Relaxed crystal structures

K2Na5 (C2/c), relaxed in r2SCAN:
{"group": "C2/c", "cell": {"a": 18.295, "b": 6.861, "c": 10.632, "beta": 95.05}, "sites": [["K", "8f", 0.0783, 0.1842, 0.1043], ["Na", "4e", 0, 0.6667, 0.25], ["Na", "8f", 0.1577, 0.3304, 0.4649], ["Na", "8f", 0.21, 0.1972, 0.8116]]}

K2Na5 (R-3m), relaxed in r2SCAN:
{"group": "R-3m", "cell": {"a": 7.419, "c": 127.761}, "sites": [["K", "6c", 0, 0, 0.3274], ["K", "6c", 0, 0, 0.2912], ["K", "6c", 0, 0, 0.055], ["K", "6c", 0, 0, 0.0954], ["K", "6c", 0, 0, 0.1358], ["K", "6c", 0, 0, 0.482], ["Na", "3a", 0, 0, 0], ["Na", "6c", 0, 0, 0.3815], ["Na", "6c", 0, 0, 0.4288], ["Na", "6c", 0, 0, 0.2379], ["Na", "6c", 0, 0, 0.1906], ["Na", "18h", 0.5004, 0.4996, 0.3091], ["Na", "18h", 0.5003, 0.4997, 0.0721], ["Na", "18h", 0.4998, 0.5002, 0.1187], ["Na", "9d", 0.5, 0, 0.5]]}

Y2Zn3 (Cmmm), relaxed in r2SCAN:
{"group": "Cmmm", "cell": {"a": 4.312, "b": 13.516, "c": 3.623}, "sites": [["Y", "4i", 0, 0.1223, 0], ["Zn", "2c", 0.5, 0, 0.5], ["Zn", "4j", 0, 0.3012, 0.5]]}
